Relaxed structures: P-6m2 WC(10-10) on P21/c TaON(11-1)

10 cells of WC(10-10) on 2 of TaON(11-1), with [2-423] along [101]; the film is strained by +1.3% and −0.4% in the plane and −0.2% along its normal. The learned potential PET-MAD placed the film on the substrate, for up to three pairs of terminations. DFT then relaxed up to 6 Å on each side of the interface, with the rest of the substrate held and the rest of the film rigid, and the same atoms of each slab alone.

The interface (50 C, 48 N, 48 O, 48 Ta and 50 W atoms), relaxed in r2SCAN+rVV10:
244
Lattice="6.5438 0 0 -0.3362 12.6887 0 0 0 43.2" pbc="T T F"
O 4.089 2.143 6.838
O 0.649 8.487 6.838
N 1.186 1.317 7.135
N 4.29 7.661 7.135
N 5.754 4.385 7.18
N 2.314 10.729 7.18
O 5.665 0.135 7.594
Ta 5.869 2.36 7.604
O 2.225 6.479 7.594
Ta 2.429 8.705 7.604
Ta 4.271 5.789 7.848
Ta 0.831 12.133 7.848
O 2.901 4.214 7.886
O 6.005 10.558 7.886
Ta 2.66 2.187 8.182
Ta 0.931 5.063 8.151
Ta 5.764 8.532 8.182
Ta 4.035 11.407 8.151
N 3.007 0.143 8.617
N 6.111 6.487 8.617
N 0.81 3.153 8.854
N 3.914 9.498 8.854
O 4.774 2.341 9.203
O 1.334 8.686 9.203
O 3.967 6.031 9.778
O 0.528 12.375 9.778
N 1.282 5.365 10.168
N 4.386 11.709 10.168
N 2.562 2.02 10.353
N 5.666 8.365 10.353
Ta 5.969 6.264 10.658
Ta 2.529 12.609 10.658
Ta 1.175 3.397 10.899
O 5.7 4.272 10.868
Ta 4.279 9.741 10.899
O 2.26 10.617 10.868
Ta 4.399 2.723 11.125
Ta 0.959 9.067 11.125
O 6.407 1.862 11.21
O 2.967 8.206 11.21
Ta 2.67 6.247 11.398
Ta 5.774 12.591 11.398
N 3.019 4.136 11.653
N 6.123 10.48 11.653
N 4.255 0.787 11.881
N 0.815 7.132 11.881
O 1.554 0.071 12.212
O 4.658 6.415 12.212
O 0.877 3.72 12.885
O 3.981 10.065 12.885
N 4.733 3.007 13.219
N 1.293 9.351 13.219
N 2.523 6.002 13.449
N 5.626 12.346 13.449
Ta 2.867 3.895 13.706
Ta 5.971 10.239 13.706
O 2.597 1.918 13.937
O 5.701 8.262 13.937
Ta 4.587 1.079 13.98
Ta 1.147 7.424 13.98
Ta 1.284 0.358 14.182
O 6.378 5.863 14.225
Ta 4.388 6.702 14.182
O 2.938 12.207 14.225
Ta 6.108 3.886 14.456
Ta 2.668 10.23 14.456
N 6.453 1.779 14.713
N 3.013 8.124 14.713
N 4.243 4.774 14.943
N 0.803 11.119 14.943
O 1.554 4.061 15.277
O 4.658 10.405 15.277
O 4.317 1.366 15.95
O 0.877 7.71 15.95
N 1.629 0.652 16.284
N 4.733 6.997 16.284
N 5.963 3.648 16.514
N 2.523 9.992 16.514
Ta 6.307 1.541 16.771
Ta 2.867 7.885 16.771
Ta 4.587 5.069 17.045
O 2.597 5.908 17.002
Ta 1.147 11.414 17.045
O 5.701 12.252 17.002
Ta 1.284 4.348 17.247
Ta 4.388 10.692 17.247
O 3.274 3.509 17.29
O -0.166 9.853 17.29
Ta 3.004 1.532 17.521
Ta 6.108 7.876 17.521
N -0.091 5.769 17.778
N 3.013 12.114 17.778
N 1.139 2.42 18.008
N 4.243 8.765 18.008
O 4.994 1.707 18.342
O 1.554 8.051 18.342
O 4.317 5.356 19.015
O 0.877 11.701 19.015
N 1.62 4.673 19.36
N 4.732 10.98 19.351
N 2.87 1.289 19.58
N 5.963 7.626 19.573
Ta 6.271 5.526 19.868
Ta 2.875 11.885 19.85
Ta 1.489 2.73 20.08
O 6.032 3.549 20.058
Ta 4.592 9.06 20.086
O 2.612 9.901 20.118
O 0.17 1.148 20.318
Ta 4.739 1.98 20.309
O 3.258 7.51 20.332
Ta 1.298 8.316 20.297
Ta 3.017 5.543 20.612
Ta 6.125 11.877 20.585
N 3.357 3.426 20.812
N -0.075 9.749 20.775
N 4.614 0.054 21.075
N 1.123 6.418 21.133
O 4.928 5.71 21.394
O 1.552 12.063 21.421
O 1.218 2.946 22.005
O 4.363 9.273 22.132
N 5.072 2.309 22.417
N 1.622 8.61 22.468
N 2.847 5.333 22.7
N 6.009 11.554 22.652
Ta 3.162 3.136 22.82
Ta -0.15 9.496 22.798
O 3.019 1.169 23.071
O 5.972 7.512 23.144
Ta 5.031 0.31 23.22
Ta 1.352 6.62 23.228
O -0.045 5.104 23.31
O 3.325 11.49 23.354
Ta 1.33 12.403 23.417
Ta 4.596 6.031 23.548
Ta 3.056 9.585 23.637
Ta 6.401 3.107 23.672
N 0.312 1.033 23.842
O 1.788 3.236 24.238
N 3.067 7.524 24.263
N 1.142 10.382 24.278
N 4.417 3.986 24.369
O 5.364 9.543 24.5
C 0.809 11.258 25.446
C 2.266 7.555 25.547
C 4.628 12.666 25.493
C 2.403 1.114 25.727
C 6.246 2.526 25.716
C 3.771 3.794 25.658
C 1.043 5.146 25.736
C 4.87 6.262 25.668
C 5.96 8.873 25.665
C 3.361 10.04 25.729
W 0.417 0.596 26.249
W 1.717 3.125 26.292
W 0.262 6.925 26.331
W 4.338 1.823 26.393
W 5.615 4.404 26.447
W 2.938 5.646 26.426
W 4.119 8.166 26.448
W 1.474 9.463 26.373
W 5.322 10.741 26.361
W 2.734 12.007 26.389
C 3.696 0.574 28.045
C 1.053 1.839 27.997
C 2.306 4.368 28.036
C 0.876 8.193 28.026
C 2.099 10.732 28.049
C 6.007 12.005 27.973
C 4.956 3.11 28.07
C 6.199 5.661 28.071
C 3.535 6.924 28.088
C 4.76 9.464 28.066
W 5.656 1.207 28.86
W 2.993 2.479 28.866
W 0.359 3.743 28.878
W 4.243 5.016 28.896
W 1.584 6.29 28.882
W 5.481 7.561 28.887
W 2.813 8.829 28.887
W 0.168 10.102 28.866
W 4.067 11.365 28.875
W 1.405 12.637 28.861
C 2.375 1.212 30.549
C 6.268 2.481 30.549
C 3.616 3.75 30.549
C 0.965 5.019 30.549
C 4.858 6.287 30.549
C 2.207 7.556 30.549
C 6.1 8.825 30.549
C 3.448 10.094 30.549
C 0.797 11.363 30.549
C 4.69 12.632 30.549
W 0.426 0.58 31.383
W 4.319 1.849 31.383
W 1.667 3.118 31.383
W 5.56 4.387 31.383
W 2.909 5.655 31.383
W 0.258 6.924 31.383
W 4.15 8.193 31.383
W 1.499 9.462 31.383
W 5.392 10.731 31.383
W 2.741 12 31.383
C 3.697 0.578 33.056
C 1.046 1.847 33.056
C 4.938 3.116 33.056
C 2.287 4.385 33.056
C 6.18 5.654 33.056
C 3.529 6.923 33.056
C 0.877 8.192 33.056
C 4.77 9.46 33.056
C 2.119 10.729 33.056
C 6.012 11.998 33.056
W 5.643 1.215 33.906
W 2.992 2.484 33.906
W 0.341 3.753 33.906
W 4.234 5.022 33.906
W 1.583 6.291 33.906
W 5.475 7.56 33.906
W 2.824 8.829 33.906
W 0.173 10.097 33.906
W 4.066 11.366 33.906
W 1.415 12.635 33.906
C 2.368 1.214 35.613
C 6.26 2.483 35.613
C 3.609 3.752 35.613
C 0.958 5.021 35.613
C 4.851 6.29 35.613
C 2.2 7.559 35.613
C 6.092 8.828 35.613
C 3.441 10.097 35.613
C 0.79 11.365 35.613
C 4.683 12.634 35.613
W 0.422 0.581 36.328
W 4.315 1.85 36.328
W 1.664 3.119 36.328
W 5.557 4.388 36.328
W 2.905 5.657 36.328
W 0.254 6.925 36.328
W 4.147 8.194 36.328
W 1.496 9.463 36.328
W 5.389 10.732 36.328
W 2.737 12.001 36.328

The strained slab of P-6m2 WC(10-10) alone (50 C and 50 W atoms), relaxed in r2SCAN+rVV10:
100
Lattice="6.5438 0 0 -0.3362 12.6887 0 0 0 24" pbc="T T F"
C 2.368 1.224 6.704
C 6.261 2.493 6.704
C 3.61 3.761 6.704
C 0.959 5.03 6.704
C 4.851 6.299 6.704
C 2.2 7.568 6.704
C 6.093 8.837 6.704
C 3.442 10.106 6.704
C 0.791 11.375 6.704
C 4.683 12.643 6.704
W 0.422 0.589 7.299
W 4.315 1.858 7.299
W 1.663 3.127 7.299
W 5.556 4.396 7.299
W 2.905 5.665 7.299
W 0.254 6.934 7.299
W 4.146 8.203 7.299
W 1.495 9.471 7.299
W 5.388 10.74 7.299
W 2.737 12.009 7.299
C 3.694 0.589 9.012
C 1.043 1.858 9.012
C 4.935 3.127 9.012
C 2.284 4.396 9.012
C 6.177 5.665 9.012
C 3.526 6.933 9.012
C 0.875 8.202 9.012
C 4.767 9.471 9.012
C 2.116 10.74 9.012
C 6.009 12.009 9.012
W 5.64 1.224 9.834
W 2.989 2.493 9.834
W 0.338 3.761 9.834
W 4.231 5.03 9.834
W 1.58 6.299 9.834
W 5.472 7.568 9.834
W 2.821 8.837 9.834
W 0.17 10.106 9.834
W 4.063 11.375 9.834
W 1.412 12.643 9.834
C 2.37 1.223 11.509
C 6.262 2.491 11.509
C 3.611 3.76 11.509
C 0.96 5.029 11.509
C 4.853 6.298 11.509
C 2.201 7.567 11.509
C 6.094 8.836 11.509
C 3.443 10.105 11.509
C 0.792 11.373 11.509
C 4.684 12.642 11.509
W 0.42 0.591 12.344
W 4.313 1.86 12.344
W 1.662 3.128 12.344
W 5.555 4.397 12.344
W 2.904 5.666 12.344
W 0.252 6.935 12.344
W 4.145 8.204 12.344
W 1.494 9.473 12.344
W 5.386 10.742 12.344
W 2.735 12.011 12.344
C 3.691 0.589 14.017
C 1.04 1.858 14.017
C 4.933 3.127 14.017
C 2.282 4.396 14.017
C 6.174 5.665 14.017
C 3.523 6.933 14.017
C 0.872 8.202 14.017
C 4.765 9.471 14.017
C 2.114 10.74 14.017
C 6.006 12.009 14.017
W 5.638 1.226 14.866
W 2.987 2.495 14.866
W 0.336 3.764 14.866
W 4.228 5.033 14.866
W 1.577 6.301 14.866
W 5.47 7.57 14.866
W 2.819 8.839 14.866
W 0.168 10.108 14.866
W 4.06 11.377 14.866
W 1.409 12.646 14.866
C 2.362 1.225 16.573
C 6.255 2.494 16.573
C 3.604 3.763 16.573
C 0.953 5.032 16.573
C 4.845 6.301 16.573
C 2.194 7.57 16.573
C 6.087 8.838 16.573
C 3.436 10.107 16.573
C 0.785 11.376 16.573
C 4.677 12.645 16.573
W 0.417 0.592 17.288
W 4.31 1.861 17.288
W 1.659 3.13 17.288
W 5.551 4.398 17.288
W 2.9 5.667 17.288
W 0.249 6.936 17.288
W 4.142 8.205 17.288
W 1.49 9.474 17.288
W 5.383 10.743 17.288
W 2.732 12.012 17.288
